Relaxed structures: amorphous SiO2/HfO2 with an oxide layer of 75% Cs and 25% B

Each slab has the added oxide between SiO2 below and HfO2 above. Learned potentials melted, quenched and relaxed it. DFT then relaxed only its middle, for up to 12 steps.

A slab (B2Cs6Hf24O102Si24), relaxed in r2SCAN:
158
Lattice="10.5 0 0 0 10.5 0 0 0 30" pbc="T T F"
O 0.8 4.905 5.224
O 2.121 7.28 5.208
O 3.674 9.359 5.513
O 4.831 1.484 5.617
O 0.813 2.128 5.569
O 10.127 7.461 5.579
O 3.021 3.514 5.684
Si 0.868 6.426 5.791
O 6.137 9.443 5.848
Si 1.425 3.586 5.972
O 0.05 10.174 5.982
Si 4.831 10.38 6.091
Si 3.241 7.932 6.179
Si 4.372 2.923 6.373
O 5.405 4.219 6.357
O 4.287 6.705 6.364
Si 9.913 8.779 6.532
O 6.742 6.724 6.6
Si 0.687 0.964 6.719
Si 6.857 8.357 6.844
O 8.355 8.876 6.762
Si 5.452 5.758 6.971
O 1.055 6.288 7.41
O 2.126 0.716 7.462
O 1.073 3.748 7.547
O 2.691 8.242 7.697
O 4.603 10.493 7.684
O 10.264 1.556 7.943
O 4.023 2.496 7.916
O 0.096 8.623 7.995
Si 3.498 0.993 8.314
Si 1.317 7.613 8.3
O 6.269 8.581 8.33
O 5.309 5.519 8.577
Si 0.381 2.865 8.702
O 9.589 3.597 9.296
O 6.879 3.09 9.628
O 6.471 0.383 9.714
O 1.167 7.239 9.835
Si 6.242 9.262 9.795
O 3.404 0.707 9.88
O 1.506 2.687 9.879
Si 4.782 5.341 10.105
O 3.995 3.9 10.214
Si 8.369 3.384 10.292
O 4.74 9.006 10.403
Si 6.714 1.719 10.549
O 3.654 6.385 10.653
O 7.416 8.706 10.74
Si 2.589 3.421 10.877
Si 3.506 9.93 10.898
O 2.001 9.36 11.015
O 8.284 1.917 11.091
O 6.059 5.539 11.082
Si 0.991 8.08 11.205
O 8.475 4.615 11.295
O 9.969 8.485 11.519
O 1.863 4.684 11.567
O 5.638 1.9 11.732
Si 2.78 6.002 12.019
O 2.994 2.4 12.087
Si 7.332 5.457 12.075
Si 8.38 8.436 12.056
O 1.647 7.157 12.35
O 7.986 6.883 12.446
O 3.924 10.498 12.366
Si 4.303 1.564 12.576
Cs 10.031 1.176 13.26
O 3.677 5.728 13.265
O 8.193 9.379 13.293
O 6.928 4.723 13.441
O 4.472 1.83 14.153
Cs 5.379 7.482 14.502
O 6.74 2.396 14.624
O 9.12 3.644 14.644
Si 7.563 3.85 14.712
Cs 2.276 4.058 14.905
B 5.432 2.306 15.047
Cs 9.764 6.305 15.735
O 6.969 4.652 16.007
O 5.029 2.644 16.288
Cs 7.607 10.213 16.401
O 4.08 5.615 16.64
O 1.942 6.736 17.134
B 3.328 6.696 17.124
Hf 5.487 4.354 17.377
O 4.101 7.777 17.53
Cs 1.375 1.923 17.703
O 3.971 3.595 18.631
O 9.616 0.461 18.823
O 6.623 3.159 18.805
O 9.721 3.204 18.824
O 6.392 5.719 18.774
O 3.479 0.655 18.933
O 10.007 5.826 18.929
O 6.77 8.299 18.948
O 10.027 8.298 18.869
O 6.602 0.637 19.024
Hf 1.221 6.978 19.114
O 3.159 6.152 19.301
Hf 4.958 7.204 19.286
Hf 4.954 1.894 19.404
Hf 8.336 1.956 19.417
Hf 8.426 7.22 19.46
O 1.685 8.721 19.998
O 1.506 3.501 20.315
Hf 10.18 4.371 20.413
Hf 10.162 9.864 20.361
Hf 3.18 4.501 20.48
O 4.746 8.753 20.488
Hf 6.646 9.764 20.531
Hf 3.055 10.072 20.535
Hf 6.606 4.494 20.578
O 8.437 8.649 20.831
O 4.917 3.317 20.906
O 8.303 3.348 20.901
O 8.248 5.899 20.938
O 1.217 5.967 20.925
O 1.3 0.549 20.989
O 8.356 0.64 21.015
O 5.035 5.933 20.98
O 4.944 0.674 21.051
O 3.116 4.736 22.631
O 6.613 4.738 22.633
O 10.115 4.732 22.635
O 3.115 9.984 22.647
O 6.614 9.985 22.647
O 10.114 9.981 22.645
O 3.116 2.01 22.834
O 6.618 2.01 22.836
O 10.116 2.005 22.839
O 3.115 7.262 22.832
O 6.62 7.262 22.837
O 10.117 7.26 22.832
Hf 1.367 0.896 23.13
Hf 4.866 0.897 23.13
Hf 8.365 0.895 23.132
Hf 1.366 6.147 23.117
Hf 8.368 6.148 23.12
Hf 4.866 6.15 23.117
Hf 3.117 3.486 24.216
Hf 6.616 3.486 24.217
Hf 10.117 3.481 24.219
Hf 3.116 8.729 24.226
Hf 6.618 8.731 24.228
Hf 10.118 8.728 24.226
O 1.367 2.338 24.649
O 4.867 2.339 24.647
O 1.369 4.776 24.587
O 4.862 4.778 24.588
O 8.362 4.775 24.59
O 1.366 7.582 24.648
O 4.866 7.583 24.646
O 1.366 10.023 24.602
O 4.865 10.023 24.602
O 8.361 10.022 24.604
O 8.366 2.337 24.652
O 8.372 7.582 24.65

A slab (B2Cs6Hf24O102Si24), relaxed in r2SCAN:
158
Lattice="10.5 0 0 0 10.5 0 0 0 30" pbc="T T F"
O 8.537 1.519 5.262
O 7.627 9.33 5.298
O 7.318 6.586 5.364
O 8.149 4.062 5.537
O 9.685 7.836 5.494
O 0.241 3.421 5.604
O 1.026 5.926 5.768
Si 9.214 2.897 5.921
O 5.529 4.662 5.909
Si 8.112 7.9 5.928
Si 7.677 0.293 5.992
Si 7.079 5.138 6.098
O 2.837 4.144 6.156
Si 0.442 7.311 6.346
O 6.146 0.677 6.426
Si 1.261 4.443 6.405
O 1.574 8.473 6.612
Si 4.309 4.074 6.834
O 4.557 2.524 7.146
O 8.451 0.153 7.41
O 9.367 2.627 7.519
O 7.882 7.853 7.549
Si 5.653 1.527 7.745
O 7.405 5.312 7.69
O 10.353 6.924 7.797
O 3.285 7.091 7.91
O 0.984 4.418 8.025
Si 2.449 8.462 7.996
Si 8.473 1.536 8.278
O 7.002 2.208 8.348
O 4.376 4.827 8.269
O 3.362 9.729 8.344
Si 7.291 6.694 8.538
O 5.745 7.101 8.686
Si 4.351 6.326 8.845
O 5.229 0.687 9.057
Si 10.414 7.821 9.202
O 1.455 8.296 9.26
O 9.425 9.075 9.384
O 1.088 2.186 9.465
Si 1.169 3.766 9.487
Si 3.993 10.362 9.689
O 8.927 1.142 9.765
O 7.66 6.387 10.104
O 2.608 4.101 10.223
O 4.135 6.225 10.417
O 3.086 0.889 10.497
O 0.048 4.435 10.46
Si 9.533 10.284 10.51
O 10.1 6.983 10.555
O 0.652 10.482 10.622
O 4.388 9.169 10.695
Si 1.537 1.336 10.816
Si 3.062 5.307 11.176
Si 0.291 5.766 11.33
O 1.817 6.28 11.388
Si 7.146 6.745 11.614
O 6.565 8.231 11.703
Cs 7.092 2.012 11.906
O 8.892 10.08 11.92
Si 5.136 8.917 12.135
O 1.425 1.987 12.224
O 6.067 5.715 12.301
O 3.676 4.987 12.643
O 8.325 6.578 12.691
O 0.039 5.512 12.898
O 4.329 7.645 12.89
Cs 1.363 8.987 12.879
O 5.267 10.189 13.039
Si 4.757 6.103 13.195
Si 9.214 5.79 13.777
Cs 3.464 2.124 14.038
O 8.709 4.291 14.276
Cs 7.895 9.455 14.513
O 4.834 5.904 14.78
O 9.421 6.761 15.018
B 9.284 3.676 15.379
O 9.283 2.389 15.727
O 1.551 1.693 16.295
O 9.94 4.5 16.349
O 6.865 5.589 16.339
Si 5.255 5.793 16.369
Cs 1.607 8.129 16.656
Hf 8.699 6.146 16.906
O 4.462 4.501 16.987
O 4.769 7.107 17.206
Cs 6.628 2.18 17.301
O 8.838 8.06 17.265
O 3.363 0.492 17.374
B 2.183 1.142 17.375
Hf 0.208 2.812 17.374
O 1.504 3.951 18.546
O 1.439 1.338 18.578
O 10.45 6.246 18.617
O 9.294 2.583 18.678
Hf 3.611 4.408 18.849
O 7.94 6.118 18.782
O 5.439 9.476 18.867
O 10.485 9.468 18.931
Hf 4.347 7.626 19.134
O 2.715 6.366 19.169
Hf 9.383 7.861 19.185
O 3.833 2.489 19.289
Hf 3.938 0.419 19.407
O 2.876 9.063 19.49
O 5.18 5.531 19.557
O 7.801 0.727 20.184
Hf 1.098 5.691 20.217
Hf 1.688 2.523 20.433
Hf 6.927 5.937 20.424
Hf 1.164 9.729 20.441
Hf 8.728 2.443 20.545
O 7.897 7.974 20.542
Hf 6.671 9.655 20.492
O 7.57 4.075 20.644
O 2.632 4.297 20.769
O 2.559 0.727 20.855
O 10.495 1.004 20.947
O 10.495 3.96 20.892
O 0.343 7.663 20.857
O 5.343 7.736 20.884
O 5.225 0.518 20.951
O 1.282 2.453 22.576
O 6.529 2.458 22.555
O 1.28 5.957 22.578
O 6.527 5.962 22.557
O 1.281 9.46 22.577
O 6.527 9.468 22.553
O 4 2.46 22.759
O 9.254 2.454 22.763
O 3.998 5.961 22.755
O 9.255 5.958 22.765
O 3.998 9.461 22.757
O 9.254 9.457 22.761
Hf 5.117 0.711 23.038
Hf 5.116 4.211 23.038
Hf 5.115 7.712 23.036
Hf 10.372 0.706 23.058
Hf 10.369 4.206 23.06
Hf 10.37 7.709 23.06
Hf 7.777 2.456 24.144
Hf 7.777 5.959 24.144
Hf 7.778 9.46 24.142
Hf 2.536 2.457 24.157
Hf 2.537 5.959 24.158
Hf 2.536 9.459 24.158
O 1.241 0.71 24.535
O 6.485 0.715 24.514
O 1.239 4.208 24.534
O 6.484 4.213 24.512
O 1.241 7.71 24.535
O 6.485 7.718 24.507
O 3.685 0.708 24.575
O 8.927 0.705 24.576
O 3.684 4.21 24.573
O 8.923 4.206 24.576
O 3.685 7.709 24.574
O 8.925 7.709 24.578

A slab (B2Cs6Hf24O102Si24), relaxed in r2SCAN:
158
Lattice="10.5 0 0 0 10.5 0 0 0 30" pbc="T T F"
O 0.289 7.352 5.277
O 8.168 8.371 5.276
O 7.539 0.433 5.436
O 5.524 9.154 5.407
O 8.546 5.795 5.485
O 2.95 8.216 5.482
O 7.878 3.098 5.811
Si 9.219 7.242 5.81
Si 7.068 9.426 5.877
O 3.415 0.221 6.138
Si 4.06 9.236 6.137
O 9.895 1.526 6.204
O 10.325 4.081 6.182
Si 1.636 7.568 6.204
Si 8.265 1.59 6.313
O 1.94 2.366 6.331
Si 8.732 4.411 6.304
Si 0.412 2.685 6.747
O 2.099 6.208 6.976
Si 2.875 1.327 7.182
O 9.375 7.399 7.428
O 1.203 8.597 7.394
O 7.112 9.356 7.509
O 4.313 8.902 7.688
O 4.19 2.051 7.827
O 8.316 4.594 7.848
O 7.849 1.303 7.892
O 9.588 9.929 8.141
Si 10.303 8.498 8.191
O 1.874 0.763 8.372
O 0.317 2.795 8.376
O 5.764 4.244 8.377
O 3.12 4.274 8.402
Si 2.657 5.803 8.451
Si 8.041 10.284 8.477
Si 4.426 3.384 8.73
O 3.954 6.67 8.907
Si 7.235 4.462 9.005
Si 4.336 8.225 9.146
Si 0.92 1.678 9.378
O 1.541 6.008 9.627
O 10.486 8.138 9.733
O 7.502 5.851 9.793
O 5.704 8.283 10.005
O 3.126 8.921 9.973
O 7.669 9.966 10.007
O 7.513 3.311 10.113
O 4.597 3.027 10.285
O 10.244 1.124 10.357
O 2 2.288 10.424
Si 0.682 6.98 10.594
Si 6.945 8.833 10.929
Si 8.331 6.135 11.149
O 9.979 6.082 11.24
O 4.907 0.621 11.369
O 7.934 7.649 11.45
Si 2.663 9.02 11.516
Si 4.797 2.199 11.657
Si 7.555 3.375 11.733
O 1.616 7.734 11.728
O 2.105 0.007 11.828
Si 2.074 1.647 11.913
Si 9.841 1.224 12
O 8.725 2.43 12.233
O 7.838 4.951 12.19
O 6.094 2.936 12.347
O 6.464 9.37 12.356
O 3.399 2.404 12.527
O 3.938 8.823 12.488
O 0.706 1.979 12.688
Si 5.045 10.081 12.696
O 9.472 10.389 12.679
Cs 3.88 5.416 13.579
O 4.923 0.382 13.998
Cs 10.432 5.461 14.761
Cs 10.127 9.72 15.237
Cs 6.998 1.704 15.52
Cs 3.009 1.301 15.716
Cs 6.66 6.358 15.851
O 5.13 3.941 16.329
O 9.088 3.711 16.434
O 2.088 8.801 16.436
O 1.053 3.556 16.465
O 4.59 8.7 16.492
B 10.292 3.23 16.866
B 3.32 8.407 16.866
O 10.206 2.462 18.047
O 3.258 7.767 18.143
O 3.305 2.579 18.204
O 6.871 2.608 18.218
Hf 5.068 3.809 18.237
O 10.219 7.826 18.224
O 6.939 7.861 18.233
O 3.281 5.115 18.282
O 6.886 5.143 18.291
O 6.883 10.35 18.287
O 10.283 10.307 18.271
O 10.348 5.006 18.433
O 3.334 10.289 18.411
Hf 1.696 3.847 18.562
Hf 8.489 3.826 18.612
Hf 1.489 9.038 18.605
Hf 5.19 9.104 18.554
Hf 8.581 9.011 18.797
Hf 3.357 1.243 19.802
Hf 10.325 1.199 19.806
Hf 6.794 1.272 19.802
Hf 3.354 6.416 19.817
Hf 6.799 6.442 19.831
Hf 10.332 6.434 19.827
O 5.076 2.342 19.944
O 5.066 7.643 19.945
O 1.518 2.358 19.962
O 8.618 2.362 20.043
O 1.575 7.596 20.001
O 5.076 5.129 20.22
O 8.578 7.599 20.185
O 1.5 10.322 20.249
O 1.629 5.085 20.274
O 8.54 5.088 20.271
O 5.138 10.338 20.251
O 8.602 10.337 20.299
O 3.331 0.982 21.941
O 6.828 0.979 21.94
O 10.331 0.977 21.94
O 3.324 6.231 21.936
O 6.83 6.228 21.938
O 10.333 6.228 21.938
O 3.329 3.704 22.131
O 6.831 3.702 22.131
O 10.33 3.699 22.127
O 3.331 8.956 22.132
O 6.83 8.952 22.13
O 10.33 8.952 22.129
Hf 1.579 4.822 22.42
Hf 5.08 4.82 22.419
Hf 8.582 4.819 22.42
Hf 1.581 10.072 22.423
Hf 5.081 10.073 22.424
Hf 8.581 10.07 22.422
Hf 3.329 2.237 23.524
Hf 6.83 2.235 23.523
Hf 10.33 2.235 23.522
Hf 3.328 7.485 23.52
Hf 6.829 7.485 23.52
Hf 10.33 7.484 23.521
O 1.58 0.944 23.895
O 5.081 0.945 23.896
O 8.579 0.943 23.892
O 1.578 3.386 23.949
O 5.079 3.387 23.949
O 1.579 6.193 23.894
O 5.076 6.195 23.887
O 8.582 6.193 23.89
O 1.579 8.636 23.95
O 5.08 8.635 23.949
O 8.579 8.634 23.949
O 8.581 3.386 23.95

A slab (B2Cs6Hf24O102Si24), relaxed in r2SCAN:
158
Lattice="10.5 0 0 0 10.5 0 0 0 30" pbc="T T F"
O 8.62 4.161 5.194
O 5.714 4.137 5.386
O 0.747 5.16 5.352
O 2.702 7.331 5.479
O 5.277 7.773 5.665
O 3.892 2.138 5.814
O 7.341 6.293 5.803
Si 7.195 4.681 5.864
Si 10.064 4.243 6.013
O 3.81 9.864 5.991
O 3.202 4.806 6.102
Si 2.022 5.938 6.068
Si 4.367 3.67 6.236
Si 3.845 8.242 6.233
O 0.061 2.708 6.362
Si 6.628 7.547 6.519
O 7.486 8.92 6.451
O 9.301 0.423 6.632
Si 3.911 0.792 6.772
Si 8.727 9.537 7.283
O 7.202 4.192 7.402
O 9.757 8.275 7.365
Si 9.943 1.676 7.487
O 9.688 4.899 7.465
O 1.394 6.51 7.451
O 2.667 0.768 7.782
O 5.21 1.019 7.768
O 4.679 3.568 7.826
O 3.847 7.892 7.837
O 6.277 7.185 8.086
Si 0.535 7.675 8.171
Si 8.517 4.153 8.322
O 8.979 2.593 8.438
O 1.433 8.998 8.415
O 0.371 0.977 8.618
O 8.257 10.079 8.733
Si 1.675 0.043 8.819
Si 5.148 2.332 8.754
Si 4.896 7.31 8.944
O 6.511 2.721 9.546
O 8.314 5.035 9.6
O 4.127 6.01 9.632
O 10.476 7.077 9.559
O 4.048 2.139 9.916
O 5.345 8.16 10.229
O 2.222 0.132 10.312
Si 8.412 10.154 10.377
O 1.723 5.674 10.908
O 9.934 9.99 10.881
O 7.892 1.106 10.988
O 7.602 8.952 11.045
Si 6.999 2.448 11.08
Si 3.36 5.682 11.056
Si 0.407 6.633 11.054
Si 8.194 5.269 11.175
O 7.067 6.381 11.436
Si 6.449 7.916 11.419
Cs 0.281 2.645 11.457
Si 4.13 2.587 11.471
O 3.709 4.15 11.559
O 7.837 3.734 11.687
O 9.685 5.697 11.671
Si 2.584 0.067 11.897
O 5.657 2.338 11.987
O 0.679 7.923 11.953
O 3.745 6.734 12.177
O 3.637 9.423 12.175
O 3.126 1.596 12.266
Si 10.437 9.361 12.379
O 1.204 10.398 12.704
O 5.762 8.166 12.839
Si 4.114 8.103 13.061
O 9.38 9.294 13.492
O 3.606 8.032 14.513
Cs 4.464 5.906 16.124
Cs 7.947 9.052 16.052
Cs 1.576 2.17 16.346
Cs 1.276 8.58 16.402
Cs 7.921 2.814 16.554
O 9.969 0.508 17.192
O 6.975 5.724 17.249
O 5.924 0.124 17.343
O 9.463 5.769 17.27
O 3.428 0.069 17.362
B 8.212 6.121 17.665
B 4.688 10.233 17.73
O 8.17 6.897 18.864
O 1.307 1.614 19.017
O 8.106 1.636 19.021
O 1.322 6.827 19.046
O 4.716 9.477 18.985
Hf 9.95 0.407 19.107
O 1.276 4.333 19.072
O 4.661 4.316 19.099
O 4.621 6.793 19.055
O 8.206 9.596 19.132
O 8.213 4.393 19.244
O 1.194 9.585 19.156
O 4.699 1.489 19.254
Hf 10.093 5.58 19.348
Hf 6.53 0.423 19.449
Hf 6.372 5.588 19.427
Hf 2.88 0.413 19.472
Hf 2.958 5.646 19.604
Hf 1.187 2.943 20.624
Hf 8.232 2.958 20.647
Hf 1.168 8.246 20.639
Hf 4.713 8.209 20.63
Hf 8.251 8.268 20.625
O 9.96 1.847 20.716
Hf 4.711 2.933 20.662
O 9.933 7.053 20.73
O 6.481 7.09 20.788
O 6.494 1.855 20.942
O 2.915 1.854 20.954
O 2.968 7.09 20.987
O 2.955 4.364 21.123
O 6.39 4.376 21.08
O 10.037 4.37 21.065
O 3.01 9.6 21.06
O 6.413 9.605 21.063
O 9.948 9.551 21.093
O 1.206 3.206 22.759
O 4.705 3.211 22.757
O 8.213 3.206 22.759
O 1.21 8.455 22.767
O 4.708 8.459 22.765
O 8.217 8.454 22.768
O 1.205 0.483 22.962
O 4.707 0.485 22.956
O 8.21 0.481 22.961
O 1.208 5.733 22.96
O 4.709 5.737 22.952
O 8.21 5.734 22.957
Hf 2.959 4.623 23.241
Hf 6.458 4.624 23.24
Hf 9.959 4.621 23.245
Hf 2.955 9.871 23.249
Hf 6.457 9.872 23.249
Hf 9.959 9.869 23.253
Hf 1.206 1.96 24.347
Hf 4.706 1.961 24.341
Hf 8.207 1.958 24.345
Hf 4.71 7.207 24.347
Hf 1.209 7.206 24.351
Hf 8.212 7.205 24.35
O 2.956 3.256 24.715
O 6.455 3.254 24.711
O 9.957 3.254 24.721
O 2.957 8.503 24.723
O 6.46 8.503 24.721
O 9.962 8.501 24.73
O 2.957 0.815 24.771
O 6.455 0.814 24.769
O 9.955 0.812 24.775
O 2.962 6.06 24.769
O 6.459 6.061 24.768
O 9.958 6.059 24.773

A slab (B2Cs6Hf24O102Si24), relaxed in r2SCAN:
158
Lattice="10.5 0 0 0 10.5 0 0 0 30" pbc="T T F"
O 6.755 5.609 5.263
O 3.919 6.022 5.254
O 9.316 6.219 5.271
O 10.026 8.776 5.27
O 8.464 3.611 5.438
O 1.366 6.71 5.436
O 8.96 0.891 5.652
Si 8.218 5.173 5.837
Si 10.4 7.28 5.838
Si 5.292 5.45 5.937
O 2.693 2.35 5.95
O 5.055 3.831 6.005
O 0.951 0.298 6.118
Si 9.948 10.167 6.12
Si 2.692 6.386 6.288
Si 8.991 2.382 6.357
O 4.995 1.237 6.645
Si 4.161 2.634 6.622
O 0.071 2.704 6.629
Si 1.38 1.749 6.716
O 3.12 7.67 7.182
O 5.401 6.365 7.304
O 5.299 9.043 7.256
O 2.547 5.173 7.381
O 8.339 5.241 7.456
O 10.437 7.407 7.469
O 9.418 9.768 7.618
O 8.08 2.36 7.711
Si 5.199 0.071 7.771
Si 4.609 7.704 7.839
O 3.86 3.095 8.144
O 1.715 1.569 8.279
O 6.625 0.3 8.479
Si 9.597 8.398 8.468
O 3.906 0.121 8.749
Si 3.162 4.442 8.709
O 8.208 7.57 8.738
Si 8.342 5.941 8.897
Si 7.521 1.573 9.053
Si 2.584 0.796 9.357
O 4.994 7.587 9.411
O 4.277 5.139 9.645
O 6.9 5.544 9.558
O 1.907 4.218 9.713
O 9.47 5.446 9.904
O 10.331 8.518 9.881
O 8.782 1.162 10.006
O 6.483 2.409 10.047
Si 5.478 6.133 10.023
O 1.733 10.179 10.059
O 3.192 1.814 10.426
O 2.325 7.635 10.72
Si 1.247 8.757 10.683
O 0.375 2.407 10.894
Si 1.287 3.706 11.114
Si 9.283 1.855 11.447
Si 9.311 4.937 11.444
O 8.772 3.434 11.543
O 5.657 6.407 11.619
Cs 5.143 9.425 11.569
Si 6.399 2.497 11.705
O 0.389 4.872 11.899
Si 3.302 2.029 11.999
O 7.581 1.516 12.243
O 2.535 3.459 12.207
O 0.853 9.22 12.233
O 4.905 1.911 12.297
O 6.298 3.997 12.305
O 8.249 5.81 12.308
O 10.051 0.97 12.675
Si 6.624 5.558 12.694
O 2.41 0.892 12.76
Si 0.939 0.148 12.975
Cs 2.765 6.383 13.098
O 6.271 6.001 14.156
O 1.056 10.297 14.561
Cs 7.463 0.592 15.088
B 0.562 9.365 15.44
O 1.298 8.186 15.661
Cs 8.249 4.735 15.911
O 9.964 9.681 16.15
B 0.753 7.119 16.436
Cs 4.546 7.326 16.486
O 9.903 7.085 16.601
O 6.837 2.491 17.103
O 1.598 6.24 17.051
Cs 1.09 2.102 17.355
O 7.386 9.312 17.624
Hf 9.224 8.652 17.748
O 10.178 10.266 18.848
Hf 6.485 2.476 18.913
O 8.22 7.044 18.912
O 2.538 0.403 19.042
O 5.243 0.686 19.049
O 0.268 4.423 19.005
O 5.352 4.297 19.081
Hf 1.374 6.063 19.128
O 0.154 7.737 19.129
O 2.749 7.828 19.065
O 5.613 7.634 19.256
Hf 6.549 9.66 19.43
O 7.899 3.962 19.468
Hf 1.552 9.361 19.626
O 7.719 1.008 19.694
Hf 6.778 5.804 19.694
O 2.952 5.674 20.307
O 2.89 2.546 20.54
Hf 9.372 0.465 20.611
Hf 3.869 0.766 20.591
Hf 9.555 4.203 20.577
Hf 4.1 7.668 20.631
O 8.146 9.197 20.62
Hf 4.114 4.031 20.723
Hf 9.275 7.502 20.725
O 10.182 2.32 20.998
O 5.414 2.398 21.118
O 0.238 5.961 21.068
O 2.891 9.39 21.101
O 5.368 9.404 21.109
O 5.383 5.918 21.19
O 8.14 5.862 21.154
O 0.154 9.352 21.202
O 4.209 0.626 22.795
O 9.46 0.631 22.793
O 4.213 4.127 22.795
O 9.463 4.133 22.794
O 4.215 7.632 22.798
O 9.466 7.625 22.796
O 1.484 0.626 22.988
O 6.734 0.627 22.992
O 1.488 4.127 22.991
O 6.738 4.128 22.989
O 1.493 7.626 22.989
O 6.74 7.625 22.991
Hf 0.37 2.377 23.276
Hf 5.62 2.378 23.279
Hf 0.372 5.878 23.279
Hf 5.624 5.877 23.279
Hf 0.373 9.375 23.275
Hf 5.621 9.375 23.28
Hf 2.955 0.625 24.378
Hf 8.205 0.627 24.377
Hf 2.956 4.124 24.379
Hf 8.207 4.127 24.378
Hf 2.959 7.625 24.38
Hf 8.209 7.626 24.379
O 4.247 2.376 24.747
O 9.497 2.379 24.745
O 4.25 5.874 24.748
O 9.499 9.379 24.743
O 1.806 2.374 24.805
O 7.057 2.379 24.806
O 1.809 5.877 24.809
O 7.06 5.876 24.808
O 9.501 5.877 24.751
O 1.808 9.375 24.805
O 4.25 9.378 24.753
O 7.059 9.375 24.806

A slab (B2Cs6Hf24O102Si24), relaxed in r2SCAN:
158
Lattice="10.5 0 0 0 10.5 0 0 0 30" pbc="T T F"
O 10.09 9.16 5.203
O 9.346 1.275 5.287
O 10.116 6.56 5.272
O 9.196 4.045 5.419
O 2.081 8.043 5.512
Si 0.441 7.893 5.784
O 7.469 5.895 5.953
Si 9.2 10.285 5.979
Si 9.087 5.543 6.064
O 4.703 9.292 6.103
O 7.614 9.796 6.075
Si 9.341 2.633 6.208
O 5.853 1.203 6.269
O 4.55 5.86 6.26
Si 3.198 8.731 6.585
Si 6.062 10.117 6.614
O 5.995 3.833 6.73
Si 6.083 5.442 6.726
O 0.166 2.857 7.11
Si 6.465 2.39 7.212
O 8.076 2.392 7.188
O 2.293 9.936 7.179
O 0.282 7.858 7.426
O 10.027 10.475 7.384
O 1.754 5.787 7.527
Si 3.392 6.002 7.461
O 9.614 5.577 7.64
O 3.493 7.612 7.737
Si 1.002 10.329 8.078
O 6.267 6.156 8.169
Si 0.398 6.431 8.236
O 6.15 9.936 8.231
O 3.85 4.76 8.43
O 1.461 1.271 8.66
O 6.029 2.026 8.73
Si 0.568 2.601 8.652
O 1.496 3.748 9.268
Si 6.208 0.558 9.428
O 0.873 9.376 9.358
O 9.709 2.375 9.534
Si 6.765 6.654 9.634
Si 3.003 4.164 9.715
O 0.228 6.533 9.813
O 8.224 7.461 9.792
O 7.693 0.578 10.151
O 4.901 0.174 10.327
O 5.567 7.53 10.345
O 3.779 2.905 10.377
O 6.947 5.374 10.638
Si 9.008 1.441 10.667
Si 9.573 7.21 10.75
O 2.816 5.292 10.838
Si 0.737 9.718 10.912
O 10.265 0.496 11.202
O 2.306 9.89 11.428
O 10.35 8.459 11.478
Si 3.917 10.318 11.583
O 5.995 2.624 11.849
O 8.559 2.365 11.905
Si 4.39 2.675 11.878
O 9.07 6.238 11.943
Si 5.244 7.556 11.957
Si 7.528 5.744 12.126
O 4.699 9.072 12.323
O 3.847 1.212 12.423
Si 3.067 5.322 12.47
O 4.149 6.564 12.56
O 6.663 7.061 12.664
O 3.866 3.887 12.804
Si 7.274 2.805 12.873
O 7.459 4.465 13.081
O 1.854 5.491 13.421
Cs 0.381 2.773 13.846
O 7.215 2.067 14.238
Cs 1.805 8.535 14.363
Cs 7.216 9.849 15.288
O 0.78 0.605 15.715
O 10.356 6.941 15.836
Cs 7.678 5.755 16.149
Cs 2.148 5.215 16.365
B 10.354 7.638 16.939
O 3.053 8.02 17.048
O 5.547 8.065 17.047
O 9.621 8.869 17.116
Hf 10.43 0.374 17.328
Cs 5.945 2.507 17.399
B 4.314 7.65 17.424
O 9.026 1.776 17.496
O 0.422 7.223 18.19
O 4.329 6.862 18.622
O 3.717 1.449 18.76
O 0.841 1.649 18.763
O 3.853 4.222 18.805
O 7.986 4.227 18.793
O 0.715 4.191 18.909
O 7.73 7.001 18.877
O 0.78 9.616 18.9
O 7.672 9.575 18.941
Hf 9.527 2.99 19.074
Hf 2.42 8.287 19.089
Hf 6.026 8.184 19.229
Hf 9.324 8.24 19.243
O 4.207 9.322 19.154
Hf 2.476 2.854 19.361
O 6.019 1.38 20.237
Hf 4.276 5.402 20.345
O 2.302 6.691 20.264
Hf 4.229 0.409 20.398
O 9.326 1.439 20.377
Hf 7.645 5.434 20.38
Hf 7.595 0.313 20.545
Hf 0.754 0.36 20.543
Hf 0.677 5.475 20.506
O 9.579 6.681 20.53
O 5.915 6.705 20.575
O 2.41 1.525 20.916
O 9.47 4.138 20.927
O 5.944 4.267 20.893
O 2.34 9.44 20.884
O 9.508 9.423 20.909
O 2.453 4.209 20.968
O 6.022 9.399 20.956
O 0.693 0.08 22.582
O 4.205 0.075 22.586
O 7.705 0.08 22.584
O 0.688 5.328 22.579
O 4.204 5.325 22.581
O 7.692 5.33 22.582
O 0.694 2.804 22.773
O 4.196 2.799 22.77
O 7.694 2.804 22.775
O 0.699 8.055 22.768
O 4.201 8.052 22.774
O 7.7 8.053 22.779
Hf 2.445 3.918 23.06
Hf 5.945 3.922 23.065
Hf 9.443 3.923 23.063
Hf 2.45 9.171 23.065
Hf 5.952 9.17 23.068
Hf 9.449 9.175 23.066
Hf 0.694 1.338 24.164
Hf 4.197 1.337 24.165
Hf 7.697 1.337 24.165
Hf 0.696 6.588 24.159
Hf 4.199 6.584 24.162
Hf 7.698 6.585 24.166
O 2.447 0.046 24.533
O 5.953 0.047 24.537
O 9.45 0.046 24.539
O 2.446 5.295 24.524
O 5.947 5.295 24.538
O 9.443 5.296 24.535
O 2.446 2.487 24.59
O 5.943 2.488 24.594
O 9.444 2.489 24.592
O 2.447 7.735 24.59
O 5.947 7.737 24.596
O 9.452 7.738 24.592
